Relaxed structures from a DFT study of Cu at the Σ11 (113)[1-10] symmetric tilt grain boundary in fcc Rh

They can include metastable forms and reference structures, such as a clean host or a free molecule. Learned potentials proposed many of the starting structures, and made any amorphous part.

A periodic cell (CuRh167), relaxed in r2SCAN with the first 21 atoms held:
168
Lattice="9.4061 4.4566 0 0 8.9132 0 0 0 27.7499" pbc="T T T"
Rh 1.344 3.24 0
Rh 4.031 3.24 0
Rh 6.719 3.24 0
Rh 0 7.696 0
Rh 2.687 7.696 0
Rh 5.375 7.696 0
Rh 8.062 7.696 0
Rh 0 1.211 1.266
Rh 1.344 5.667 1.266
Rh 4.031 5.668 1.266
Rh 6.719 5.668 1.266
Rh 2.687 10.124 1.266
Rh 5.375 10.124 1.266
Rh 8.062 10.124 1.266
Rh 0 1.211 26.484
Rh 1.344 5.667 26.484
Rh 4.031 5.668 26.484
Rh 6.719 5.668 26.484
Rh 2.687 10.124 26.484
Rh 5.375 10.124 26.484
Rh 8.062 10.124 26.484
Rh 2.686 3.649 2.326
Rh 5.374 3.649 2.328
Rh 1.342 8.105 2.326
Rh 4.03 8.105 2.327
Rh 6.717 8.106 2.328
Rh 9.404 8.106 2.327
Rh 8.06 12.562 2.327
Rh 1.344 1.626 3.508
Rh 0 6.083 3.509
Rh 2.688 6.083 3.509
Rh 5.375 6.084 3.509
Rh 8.061 6.084 3.509
Rh 4.032 10.54 3.509
Rh 6.718 10.54 3.51
Rh 1.343 4.049 4.649
Rh 4.031 4.05 4.648
Rh 6.718 4.05 4.649
Rh -0.001 8.505 4.647
Rh 2.687 8.505 4.647
Rh 5.375 8.506 4.649
Rh 8.062 8.507 4.647
Rh 0 2.024 5.791
Rh 2.685 2.024 5.791
Rh 1.343 6.481 5.794
Rh 4.031 6.48 5.794
Rh 6.721 6.482 5.801
Rh 5.37 10.938 5.801
Rh 8.06 10.937 5.794
Rh 0.001 4.455 6.942
Rh 2.686 4.455 6.942
Rh 5.376 4.455 6.941
Rh 8.064 4.455 6.937
Rh 1.344 8.912 6.94
Rh 4.029 8.911 6.937
Rh 6.718 8.912 6.941
Rh 1.345 2.431 8.09
Rh 4.032 2.429 8.086
Rh 0 6.885 8.086
Rh 2.689 6.885 8.086
Rh 5.376 6.886 8.086
Rh 8.063 6.886 8.086
Rh 6.719 11.342 8.086
Rh 0.003 0.408 9.231
Rh 1.344 4.867 9.245
Rh 4.032 4.86 9.233
Rh 6.723 4.855 9.236
Rh 2.685 9.321 9.231
Rh 5.371 9.311 9.236
Rh 8.062 9.317 9.233
Rh 0.006 2.832 10.367
Rh 2.68 2.832 10.367
Rh 5.37 2.829 10.37
Rh 1.344 7.287 10.378
Rh 4.029 7.285 10.371
Rh 6.723 7.285 10.37
Rh 8.064 11.742 10.371
Rh 1.344 0.808 11.55
Rh 0.002 5.264 11.551
Rh 2.686 5.264 11.55
Rh 5.374 5.264 11.551
Rh 8.073 5.274 11.551
Rh 4.021 9.73 11.55
Rh 6.721 9.72 11.551
Cu 1.343 3.241 12.603
Rh 4.021 3.244 12.607
Rh 6.714 3.249 12.608
Rh 2.692 7.705 12.616
Rh 5.379 7.705 12.608
Rh 8.072 7.7 12.607
Rh 9.401 12.161 12.616
Rh 0 1.226 13.872
Rh 1.342 5.676 13.879
Rh 4.027 5.664 13.866
Rh 6.719 5.671 13.874
Rh 2.683 10.141 13.872
Rh 5.37 10.128 13.874
Rh 8.062 10.121 13.866
Rh 4.029 3.246 15.136
Rh 6.717 3.244 15.139
Rh 1.342 3.253 15.113
Rh 2.69 7.702 15.139
Rh 5.373 7.701 15.139
Rh 8.061 7.702 15.136
Rh 9.4 12.159 15.139
Rh 1.343 0.815 16.18
Rh 0.004 5.266 16.192
Rh 2.684 5.266 16.192
Rh 5.376 5.265 16.197
Rh 8.063 5.263 16.197
Rh 4.03 9.72 16.198
Rh 6.718 9.722 16.197
Rh 0.001 2.83 17.373
Rh 2.685 2.83 17.373
Rh 5.374 2.829 17.377
Rh 1.343 7.285 17.378
Rh 4.031 7.285 17.38
Rh 6.718 7.286 17.377
Rh 8.06 11.742 17.381
Rh 0.002 0.403 18.516
Rh 1.343 4.862 18.516
Rh 4.03 4.861 18.517
Rh 6.719 4.861 18.518
Rh 2.684 9.317 18.516
Rh 5.373 9.318 18.518
Rh 8.062 9.318 18.517
Rh 1.344 2.432 19.659
Rh 4.028 2.432 19.657
Rh 0 6.888 19.663
Rh 2.688 6.888 19.663
Rh 5.376 6.887 19.664
Rh 8.066 6.889 19.657
Rh 6.717 11.344 19.664
Rh 0 4.457 20.809
Rh 2.686 4.457 20.809
Rh 5.374 4.456 20.809
Rh 8.062 4.457 20.809
Rh 1.343 8.913 20.809
Rh 4.03 8.913 20.809
Rh 6.718 8.912 20.809
Rh 2.686 2.024 21.956
Rh 1.342 6.481 21.957
Rh 4.029 6.48 21.957
Rh 6.718 6.481 21.955
Rh 9.405 6.481 21.956
Rh 5.372 10.938 21.955
Rh 8.06 10.936 21.957
Rh 1.343 4.051 23.102
Rh 4.03 4.051 23.101
Rh 6.718 4.051 23.101
Rh 2.686 8.508 23.102
Rh 5.373 8.508 23.101
Rh 8.061 8.508 23.101
Rh 9.405 12.964 23.102
Rh 1.343 1.627 24.241
Rh 2.686 6.084 24.242
Rh 5.374 6.083 24.243
Rh 8.061 6.084 24.241
Rh 4.03 10.54 24.242
Rh 6.718 10.54 24.243
Rh 9.405 10.54 24.242
Rh 2.686 3.648 25.423
Rh 5.373 3.648 25.423
Rh 1.342 8.105 25.424
Rh 4.029 8.105 25.423
Rh 6.716 8.104 25.423
Rh 9.404 8.104 25.423
Rh 8.06 12.561 25.423

A periodic cell (CuRh167), relaxed in r2SCAN with the first 21 atoms held:
168
Lattice="9.4061 4.4566 0 0 8.9132 0 0 0 27.7499" pbc="T T T"
Rh 1.344 3.24 0
Rh 4.031 3.24 0
Rh 6.719 3.24 0
Rh 0 7.696 0
Rh 2.687 7.696 0
Rh 5.375 7.696 0
Rh 8.062 7.696 0
Rh 0 1.211 1.266
Rh 1.344 5.667 1.266
Rh 4.031 5.668 1.266
Rh 6.719 5.668 1.266
Rh 2.687 10.124 1.266
Rh 5.375 10.124 1.266
Rh 8.062 10.124 1.266
Rh 0 1.211 26.484
Rh 1.344 5.667 26.484
Rh 4.031 5.668 26.484
Rh 6.719 5.668 26.484
Rh 2.687 10.124 26.484
Rh 5.375 10.124 26.484
Rh 8.062 10.124 26.484
Rh 2.686 3.649 2.327
Rh 5.373 3.65 2.326
Rh 1.342 8.105 2.325
Rh 4.029 8.105 2.325
Rh 6.718 8.106 2.327
Rh 9.405 8.107 2.326
Rh 8.06 12.563 2.327
Rh 1.343 1.628 3.507
Rh 2.687 6.084 3.509
Rh 5.376 6.083 3.509
Rh 8.067 6.085 3.514
Rh 4.031 10.541 3.506
Rh 6.712 10.542 3.514
Rh 9.404 10.54 3.509
Rh 1.343 4.051 4.649
Rh 4.03 4.05 4.649
Rh 6.719 4.05 4.647
Rh 0 8.507 4.645
Rh 2.687 8.507 4.647
Rh 5.373 8.507 4.645
Rh 8.061 8.507 4.648
Rh -0.001 2.025 5.795
Rh 2.686 2.026 5.791
Rh 1.342 6.48 5.792
Rh 4.03 6.48 5.792
Rh 6.717 6.481 5.792
Rh 5.372 10.938 5.795
Rh 8.061 10.938 5.792
Rh 2.687 4.461 6.949
Rh 5.376 4.456 6.941
Rh 8.066 4.451 6.945
Rh 1.346 8.917 6.937
Rh 4.027 8.917 6.937
Rh 6.714 8.908 6.945
Rh 9.404 8.913 6.941
Rh 1.345 2.433 8.085
Rh 4.03 2.432 8.085
Rh 0.003 6.888 8.084
Rh 2.688 6.89 8.087
Rh 5.372 6.888 8.084
Rh 8.065 6.891 8.085
Rh 6.716 11.347 8.085
Rh 0.007 0.415 9.23
Rh 1.346 4.859 9.233
Rh 4.027 4.859 9.233
Rh 6.716 4.865 9.23
Rh 2.687 9.322 9.234
Rh 5.366 9.329 9.23
Rh 8.063 9.322 9.23
Cu 2.686 2.83 10.345
Rh 0.002 2.831 10.367
Rh 5.37 2.832 10.368
Rh 1.339 7.287 10.366
Rh 4.033 7.288 10.366
Rh 6.717 7.289 10.368
Rh 8.061 11.746 10.368
Rh 1.346 0.817 11.543
Rh 0.008 5.257 11.547
Rh 2.687 5.261 11.542
Rh 5.367 5.258 11.547
Rh 8.062 5.269 11.548
Rh 4.029 9.731 11.543
Rh 6.719 9.725 11.548
Rh 1.367 3.248 12.593
Rh 4.006 3.248 12.593
Rh 6.714 3.249 12.61
Rh 0.002 7.708 12.608
Rh 2.686 7.706 12.602
Rh 5.37 7.708 12.607
Rh 8.063 7.706 12.61
Rh 1.344 5.676 13.873
Rh 4.026 5.676 13.873
Rh 6.712 5.684 13.864
Rh 9.401 5.681 13.87
Rh 2.685 10.124 13.858
Rh 5.375 10.137 13.87
Rh 8.064 10.14 13.863
Rh 1.34 3.245 15.129
Rh 4.031 3.245 15.129
Rh 6.716 3.248 15.139
Rh 2.686 7.702 15.135
Rh 5.374 7.706 15.138
Rh 8.06 7.705 15.138
Rh 9.403 12.162 15.138
Rh 1.342 0.811 16.194
Rh 0 5.266 16.196
Rh 2.687 5.268 16.194
Rh 5.375 5.266 16.197
Rh 8.061 5.266 16.196
Rh 4.032 9.724 16.194
Rh 6.719 9.723 16.196
Rh 2.686 2.836 17.362
Rh 5.375 2.83 17.378
Rh 1.343 7.288 17.377
Rh 4.03 7.288 17.377
Rh 6.717 7.286 17.378
Rh 9.404 7.286 17.378
Rh 8.062 11.743 17.378
Rh 0 0.406 18.518
Rh 1.343 4.862 18.517
Rh 4.03 4.862 18.517
Rh 6.718 4.862 18.517
Rh 2.687 9.321 18.515
Rh 5.373 9.319 18.518
Rh 8.062 9.319 18.517
Rh 1.345 2.433 19.659
Rh 4.029 2.433 19.66
Rh 0 6.889 19.663
Rh 2.687 6.889 19.662
Rh 5.375 6.889 19.663
Rh 8.063 6.889 19.664
Rh 6.718 11.345 19.664
Rh 0 4.456 20.809
Rh 2.687 4.457 20.808
Rh 5.374 4.456 20.809
Rh 8.062 4.457 20.81
Rh 1.343 8.914 20.808
Rh 4.03 8.914 20.808
Rh 6.717 8.913 20.81
Rh 2.686 2.025 21.955
Rh 1.342 6.481 21.956
Rh 4.029 6.481 21.956
Rh 6.717 6.481 21.956
Rh 9.404 6.481 21.957
Rh 5.373 10.938 21.957
Rh 8.061 10.938 21.956
Rh 1.343 4.052 23.101
Rh 4.03 4.052 23.101
Rh 6.718 4.052 23.102
Rh -0.001 8.508 23.102
Rh 2.686 8.509 23.101
Rh 5.373 8.508 23.102
Rh 8.061 8.508 23.102
Rh 1.343 1.628 24.242
Rh -0.001 6.084 24.242
Rh 2.687 6.084 24.242
Rh 5.374 6.084 24.242
Rh 8.062 6.084 24.242
Rh 4.03 10.541 24.242
Rh 6.718 10.54 24.242
Rh 2.686 3.648 25.423
Rh 5.373 3.648 25.424
Rh 1.342 8.105 25.423
Rh 4.029 8.105 25.423
Rh 6.717 8.105 25.424
Rh 9.405 8.105 25.424
Rh 8.06 12.561 25.424

A periodic cell (CuRh167), relaxed in r2SCAN with the first 21 atoms held:
168
Lattice="9.4061 4.4566 0 0 8.9132 0 0 0 27.7499" pbc="T T T"
Rh 1.344 3.24 0
Rh 4.031 3.24 0
Rh 6.719 3.24 0
Rh 0 7.696 0
Rh 2.687 7.696 0
Rh 5.375 7.696 0
Rh 8.062 7.696 0
Rh 0 1.211 1.266
Rh 1.344 5.667 1.266
Rh 4.031 5.668 1.266
Rh 6.719 5.668 1.266
Rh 2.687 10.124 1.266
Rh 5.375 10.124 1.266
Rh 8.062 10.124 1.266
Rh 0 1.211 26.484
Rh 1.344 5.667 26.484
Rh 4.031 5.668 26.484
Rh 6.719 5.668 26.484
Rh 2.687 10.124 26.484
Rh 5.375 10.124 26.484
Rh 8.062 10.124 26.484
Rh 2.686 3.649 2.326
Rh 5.373 3.649 2.325
Rh 1.342 8.106 2.327
Rh 4.03 8.106 2.327
Rh 6.717 8.106 2.328
Rh 9.405 8.106 2.325
Rh 8.061 12.563 2.327
Rh 1.343 1.628 3.508
Rh 2.687 6.083 3.508
Rh 5.375 6.084 3.509
Rh 8.062 6.084 3.509
Rh 4.031 10.541 3.508
Rh 6.718 10.541 3.509
Rh 9.405 10.54 3.509
Rh 1.343 4.05 4.647
Rh 4.031 4.05 4.647
Rh 6.718 4.051 4.648
Rh 2.687 8.507 4.647
Rh 5.375 8.507 4.648
Rh 8.061 8.507 4.648
Rh 9.405 12.964 4.648
Rh 2.686 2.025 5.793
Rh 1.342 6.481 5.792
Rh 4.029 6.481 5.792
Rh 6.717 6.482 5.795
Rh 9.405 6.483 5.793
Rh 5.373 10.939 5.793
Rh 8.06 10.939 5.795
Rh 2.687 4.457 6.94
Rh 5.375 4.456 6.939
Rh 8.066 4.458 6.945
Rh 1.343 8.913 6.938
Rh 4.03 8.914 6.938
Rh 6.714 8.914 6.945
Rh 9.404 8.912 6.939
Rh 1.344 2.432 8.087
Rh 4.032 2.432 8.087
Rh 0.001 6.888 8.083
Rh 2.688 6.889 8.085
Rh 5.374 6.888 8.083
Rh 8.062 6.888 8.087
Rh 6.72 11.345 8.087
Rh 0 0.408 9.234
Rh 1.343 4.863 9.229
Rh 4.032 4.863 9.229
Rh 6.719 4.862 9.23
Rh 2.687 9.321 9.231
Rh 5.374 9.321 9.234
Rh 8.062 9.318 9.23
Rh 0 2.832 10.374
Rh 2.687 2.831 10.378
Rh 5.373 2.832 10.374
Rh 1.348 7.29 10.37
Rh 4.026 7.29 10.37
Rh 6.713 7.281 10.375
Rh 8.066 11.738 10.375
Rh 0.002 5.267 11.547
Rh 2.688 5.265 11.55
Rh 5.373 5.267 11.547
Rh 8.067 5.267 11.55
Rh 6.715 9.723 11.55
Rh 1.347 0.812 11.555
Rh 4.028 9.725 11.555
Rh 6.715 3.247 12.611
Rh 1.35 3.252 12.616
Rh 4.021 3.253 12.616
Rh 0.005 7.711 12.61
Rh 2.686 7.706 12.621
Rh 5.367 7.711 12.61
Rh 8.063 7.703 12.61
Rh 1.329 5.671 13.873
Rh 4.042 5.671 13.873
Rh 6.723 5.674 13.874
Rh 9.402 5.679 13.874
Cu 2.685 10.122 13.873
Rh 5.374 10.136 13.874
Rh 8.053 10.131 13.874
Rh 6.715 3.247 15.139
Rh 1.35 3.251 15.134
Rh 4.021 3.252 15.134
Rh 0.005 7.711 15.139
Rh 2.686 7.705 15.129
Rh 5.367 7.711 15.14
Rh 8.063 7.703 15.139
Rh 1.347 0.813 16.194
Rh 0.002 5.268 16.202
Rh 2.688 5.266 16.198
Rh 5.374 5.268 16.201
Rh 8.067 5.268 16.199
Rh 4.028 9.726 16.193
Rh 6.715 9.724 16.199
Rh 0.001 2.831 17.375
Rh 2.687 2.83 17.371
Rh 5.373 2.832 17.375
Rh 1.348 7.289 17.379
Rh 4.026 7.289 17.379
Rh 6.713 7.281 17.374
Rh 8.067 11.738 17.374
Rh 0 0.406 18.516
Rh 1.343 4.861 18.52
Rh 4.032 4.861 18.52
Rh 6.719 4.86 18.519
Rh 2.687 9.319 18.519
Rh 5.374 9.319 18.516
Rh 8.062 9.317 18.519
Rh 1.344 2.432 19.662
Rh 4.032 2.432 19.662
Rh 0.001 6.888 19.666
Rh 2.688 6.889 19.664
Rh 5.374 6.889 19.666
Rh 8.062 6.888 19.662
Rh 6.72 11.345 19.662
Rh 2.687 4.456 20.81
Rh 5.376 4.456 20.81
Rh 8.066 4.457 20.804
Rh 1.343 8.913 20.811
Rh 4.03 8.913 20.811
Rh 6.714 8.914 20.804
Rh 9.404 8.912 20.81
Rh 2.686 2.024 21.957
Rh 1.343 6.48 21.958
Rh 4.029 6.48 21.958
Rh 6.717 6.481 21.955
Rh 9.405 6.482 21.956
Rh 5.373 10.938 21.957
Rh 8.061 10.938 21.955
Rh 1.343 4.051 23.102
Rh 4.031 4.051 23.102
Rh 6.718 4.052 23.102
Rh 2.687 8.508 23.103
Rh 5.374 8.508 23.101
Rh 8.061 8.508 23.102
Rh 9.405 12.965 23.101
Rh 1.343 1.627 24.242
Rh 2.687 6.083 24.243
Rh 5.375 6.083 24.242
Rh 8.061 6.084 24.241
Rh 4.03 10.54 24.243
Rh 6.718 10.541 24.241
Rh 9.405 10.54 24.242
Rh 2.686 3.648 25.424
Rh 5.373 3.648 25.425
Rh 1.342 8.104 25.424
Rh 4.029 8.105 25.424
Rh 6.717 8.105 25.423
Rh 9.405 8.104 25.425
Rh 8.061 12.561 25.423

A periodic cell (CuRh167), relaxed in r2SCAN with the first 21 atoms held:
168
Lattice="9.4061 4.4566 0 0 8.9132 0 0 0 27.7499" pbc="T T T"
Rh 1.344 3.24 0
Rh 4.031 3.24 0
Rh 6.719 3.24 0
Rh 0 7.696 0
Rh 2.687 7.696 0
Rh 5.375 7.696 0
Rh 8.062 7.696 0
Rh 0 1.211 1.266
Rh 1.344 5.667 1.266
Rh 4.031 5.668 1.266
Rh 6.719 5.668 1.266
Rh 2.687 10.124 1.266
Rh 5.375 10.124 1.266
Rh 8.062 10.124 1.266
Rh 0 1.211 26.484
Rh 1.344 5.667 26.484
Rh 4.031 5.668 26.484
Rh 6.719 5.668 26.484
Rh 2.687 10.124 26.484
Rh 5.375 10.124 26.484
Rh 8.062 10.124 26.484
Rh 2.686 3.65 2.326
Rh 5.374 3.651 2.327
Rh 1.342 8.106 2.325
Rh 4.03 8.107 2.327
Rh 6.716 8.107 2.328
Rh 9.404 8.106 2.326
Rh 8.06 12.563 2.327
Rh 1.343 1.629 3.508
Rh 2.687 6.085 3.507
Rh 5.374 6.087 3.509
Rh 8.061 6.087 3.508
Rh 4.03 10.543 3.508
Rh 6.717 10.543 3.509
Rh 9.405 10.542 3.507
Rh 1.342 4.054 4.648
Rh 4.031 4.053 4.647
Rh -0.001 8.51 4.645
Rh 2.685 8.509 4.645
Rh 8.06 8.509 4.647
Rh 6.722 4.055 4.653
Rh 5.369 8.511 4.653
Rh 2.684 2.029 5.794
Rh 1.341 6.486 5.792
Rh 4.027 6.485 5.79
Rh 6.715 6.486 5.792
Rh 9.404 6.486 5.794
Rh 5.374 10.942 5.792
Rh 8.061 10.942 5.79
Rh 2.687 4.46 6.938
Rh 5.373 4.461 6.938
Rh 8.061 4.461 6.939
Rh 1.342 8.918 6.938
Rh 4.03 8.918 6.939
Rh 6.717 8.918 6.938
Rh 9.404 8.917 6.938
Rh 1.343 2.442 8.093
Rh 4.033 2.436 8.085
Rh 0 6.897 8.083
Rh 2.686 6.897 8.083
Rh 5.371 6.887 8.091
Rh 8.059 6.893 8.085
Rh 6.721 11.344 8.09
Rh 0.001 0.416 9.229
Rh 1.342 4.875 9.233
Rh 4.025 4.868 9.231
Rh 6.72 4.87 9.23
Rh 2.682 9.329 9.229
Rh 5.37 9.327 9.23
Rh 8.065 9.325 9.231
Rh 0 2.831 10.371
Rh 2.682 2.831 10.37
Rh 5.372 2.838 10.368
Rh 1.342 7.301 10.373
Rh 4.019 7.302 10.372
Rh 6.717 7.294 10.368
Rh 8.07 11.758 10.372
Cu 1.342 0.823 11.535
Rh 2.691 5.275 11.549
Rh 5.373 5.274 11.549
Rh 8.069 5.273 11.55
Rh 6.717 9.73 11.55
Rh 9.399 9.732 11.549
Rh 4.021 9.73 11.55
Rh 1.341 3.247 12.6
Rh 4.022 3.248 12.604
Rh 6.718 3.258 12.608
Rh 0.004 7.724 12.606
Rh 2.677 7.724 12.606
Rh 5.37 7.714 12.608
Rh 8.066 7.705 12.604
Rh 0 1.225 13.872
Rh 1.34 5.673 13.867
Rh 4.018 5.689 13.874
Rh 6.717 5.682 13.873
Rh 2.679 10.138 13.872
Rh 5.368 10.139 13.873
Rh 8.067 10.146 13.875
Rh 1.34 3.242 15.132
Rh 4.028 3.263 15.133
Rh 6.717 3.257 15.137
Rh 0 7.716 15.134
Rh 2.679 7.716 15.133
Rh 5.369 7.714 15.137
Rh 8.057 7.719 15.134
Rh 1.342 0.819 16.199
Rh 0 5.275 16.197
Rh 2.684 5.275 16.197
Rh 5.372 5.275 16.195
Rh 8.062 5.277 16.198
Rh 4.028 9.734 16.197
Rh 6.718 9.731 16.195
Rh 2.685 2.838 17.378
Rh 5.373 2.839 17.376
Rh 1.341 7.293 17.379
Rh 4.027 7.294 17.377
Rh 6.715 7.295 17.376
Rh 9.403 7.295 17.379
Rh 8.062 11.75 17.377
Rh 1.342 4.869 18.519
Rh 4.029 4.87 18.518
Rh 6.719 4.87 18.513
Rh 9.405 4.87 18.52
Rh 2.684 9.326 18.52
Rh 5.37 9.327 18.513
Rh 8.06 9.327 18.518
Rh 1.343 2.439 19.663
Rh 4.03 2.44 19.663
Rh 2.686 6.896 19.665
Rh 5.374 6.896 19.662
Rh 8.061 6.896 19.663
Rh 6.717 11.353 19.663
Rh 9.405 11.352 19.665
Rh 2.686 4.462 20.811
Rh 5.373 4.463 20.809
Rh 8.06 4.463 20.81
Rh 1.342 8.919 20.812
Rh 4.03 8.919 20.809
Rh 6.716 8.92 20.809
Rh 9.403 8.919 20.81
Rh 2.685 2.029 21.956
Rh 1.341 6.485 21.957
Rh 4.029 6.486 21.956
Rh 6.716 6.486 21.956
Rh 9.403 6.486 21.956
Rh 5.372 10.943 21.956
Rh 8.059 10.943 21.956
Rh 1.342 4.055 23.102
Rh 4.029 4.055 23.103
Rh 6.717 4.056 23.101
Rh 2.686 8.512 23.102
Rh 5.373 8.512 23.101
Rh 8.061 8.512 23.103
Rh 9.404 12.968 23.102
Rh 1.342 1.63 24.242
Rh 2.686 6.087 24.242
Rh 5.373 6.087 24.242
Rh 8.061 6.086 24.242
Rh 4.03 10.543 24.242
Rh 6.717 10.543 24.242
Rh 9.405 10.543 24.243
Rh 2.686 3.649 25.424
Rh 5.373 3.649 25.424
Rh 1.341 8.106 25.424
Rh 4.029 8.106 25.424
Rh 6.716 8.106 25.424
Rh 9.403 8.106 25.424
Rh 8.06 12.563 25.424

A slab (CuRh167), relaxed in r2SCAN with the first 21 atoms held:
168
Lattice="9.4061 4.4566 0 0 8.9132 0 0 0 39.15" pbc="T T F"
Rh 1.341 5.662 18.885
Rh 4.028 5.662 18.885
Rh 6.716 5.662 18.885
Rh 9.403 5.662 18.885
Rh 2.685 10.119 18.885
Rh 5.372 10.119 18.885
Rh 8.059 10.119 18.885
Rh 1.341 3.236 20.149
Rh 4.028 3.236 20.149
Rh 6.716 3.236 20.149
Rh 2.685 7.693 20.149
Rh 5.372 7.693 20.149
Rh 8.059 7.693 20.149
Rh 9.403 12.149 20.149
Rh 1.341 5.663 21.413
Rh 4.028 5.664 21.413
Rh 6.716 5.664 21.413
Rh 9.403 5.664 21.413
Rh 2.685 10.12 21.413
Rh 5.372 10.12 21.413
Rh 8.059 10.12 21.413
Rh 1.339 5.702 6.482
Rh 4.027 5.702 6.482
Rh 6.714 5.702 6.482
Rh 9.402 5.702 6.482
Rh 2.683 10.159 6.482
Rh 5.371 10.159 6.482
Rh 8.058 10.159 6.482
Rh 1.341 3.257 7.444
Rh 4.028 3.257 7.444
Rh 6.716 3.257 7.444
Rh 2.685 7.713 7.444
Rh 5.372 7.713 7.444
Rh 8.06 7.713 7.444
Rh 9.403 12.17 7.444
Rh 1.34 0.792 8.65
Rh 2.684 5.248 8.65
Rh 5.372 5.248 8.65
Rh 8.059 5.248 8.65
Rh 4.028 9.705 8.65
Rh 6.715 9.705 8.65
Rh 9.403 9.705 8.65
Rh 2.684 2.837 9.779
Rh 5.371 2.837 9.779
Rh 1.34 7.293 9.779
Rh 4.028 7.293 9.779
Rh 6.715 7.293 9.779
Rh 9.402 7.293 9.779
Rh 8.059 11.75 9.779
Rh 1.341 4.865 10.915
Rh 4.028 4.865 10.915
Rh 6.716 4.865 10.915
Rh 9.403 4.865 10.915
Rh 2.685 9.322 10.915
Rh 5.372 9.322 10.915
Rh 8.059 9.322 10.915
Rh 1.34 2.434 12.055
Rh 4.027 2.434 12.054
Rh 2.683 6.89 12.054
Rh 5.371 6.89 12.055
Rh 8.058 6.89 12.054
Rh 6.715 11.347 12.054
Rh 9.402 11.347 12.054
Rh 2.683 4.459 13.219
Rh 5.371 4.458 13.219
Rh 8.058 4.459 13.219
Rh 1.339 8.915 13.219
Rh 4.027 8.915 13.219
Rh 6.714 8.915 13.219
Rh 9.402 8.915 13.219
Rh 2.683 2.026 14.353
Rh 1.339 6.483 14.353
Rh 4.027 6.483 14.353
Rh 6.714 6.483 14.353
Rh 9.402 6.483 14.353
Rh 5.37 10.94 14.353
Rh 8.058 10.94 14.353
Rh 1.34 4.048 15.505
Rh 4.027 4.048 15.505
Rh 6.715 4.048 15.505
Rh 2.683 8.505 15.505
Rh 5.371 8.505 15.505
Rh 8.059 8.505 15.505
Rh 9.402 12.962 15.505
Rh 1.34 1.624 16.643
Rh 2.684 6.08 16.643
Rh 5.371 6.08 16.643
Rh 8.059 6.08 16.643
Rh 4.027 10.537 16.643
Rh 6.715 10.537 16.643
Rh 9.402 10.537 16.643
Rh 2.684 3.644 17.822
Rh 5.371 3.644 17.822
Rh 1.34 8.101 17.822
Rh 4.028 8.101 17.822
Rh 6.715 8.1 17.822
Rh 9.402 8.101 17.822
Rh 8.059 12.557 17.821
Rh 2.683 3.645 22.472
Rh 5.371 3.646 22.474
Rh 1.34 8.102 22.473
Rh 4.028 8.102 22.473
Rh 6.714 8.102 22.474
Rh 9.402 8.102 22.472
Rh 8.057 12.558 22.473
Rh 1.34 1.626 23.654
Rh 2.684 6.082 23.655
Rh 5.372 6.083 23.656
Rh 8.058 6.083 23.654
Rh 4.028 10.539 23.655
Rh 6.714 10.54 23.656
Rh 9.402 10.539 23.655
Rh 1.34 4.052 24.796
Rh 4.027 4.053 24.795
Rh 6.714 4.053 24.796
Rh 2.684 8.508 24.795
Rh 5.371 8.51 24.796
Rh 8.058 8.51 24.795
Rh 9.401 12.965 24.796
Rh 2.682 2.028 25.933
Rh 1.339 6.485 25.933
Rh 4.028 6.484 25.934
Rh 6.718 6.487 25.941
Rh 9.402 6.484 25.932
Rh 5.366 10.943 25.942
Rh 8.056 10.941 25.934
Rh 2.683 4.459 27.093
Rh 5.372 4.462 27.096
Rh 8.059 4.459 27.093
Rh 1.34 8.918 27.096
Rh 4.026 8.916 27.093
Rh 6.713 8.919 27.096
Rh 9.402 8.916 27.093
Rh 1.34 2.438 28.236
Rh 4.031 2.435 28.234
Rh 2.684 6.89 28.235
Rh 5.371 6.892 28.242
Rh 8.055 6.891 28.234
Rh 6.715 11.349 28.242
Rh 9.402 11.346 28.235
Rh 1.34 4.866 29.377
Rh 4.028 4.861 29.369
Rh 6.716 4.858 29.37
Rh 9.405 4.868 29.366
Rh 2.682 9.325 29.366
Rh 5.37 9.315 29.37
Rh 8.058 9.318 29.368
Rh 0.004 2.821 30.499
Rh 2.677 2.821 30.499
Rh 5.362 2.82 30.509
Rh 1.34 7.273 30.512
Rh 4.021 7.28 30.5
Rh 6.725 7.276 30.509
Rh 8.065 11.736 30.5
Rh 1.341 0.82 31.682
Rh 2.689 5.283 31.678
Rh 5.372 5.285 31.706
Rh 8.067 5.289 31.695
Rh 4.021 9.746 31.695
Rh 6.717 9.741 31.706
Rh 9.399 9.74 31.679
Cu 1.34 3.28 32.639
Rh 4.036 3.274 32.667
Rh 6.719 3.278 32.665
Rh 2.692 7.732 32.676
Rh 5.367 7.735 32.665
Rh 8.049 7.729 32.667
Rh 9.394 12.188 32.677
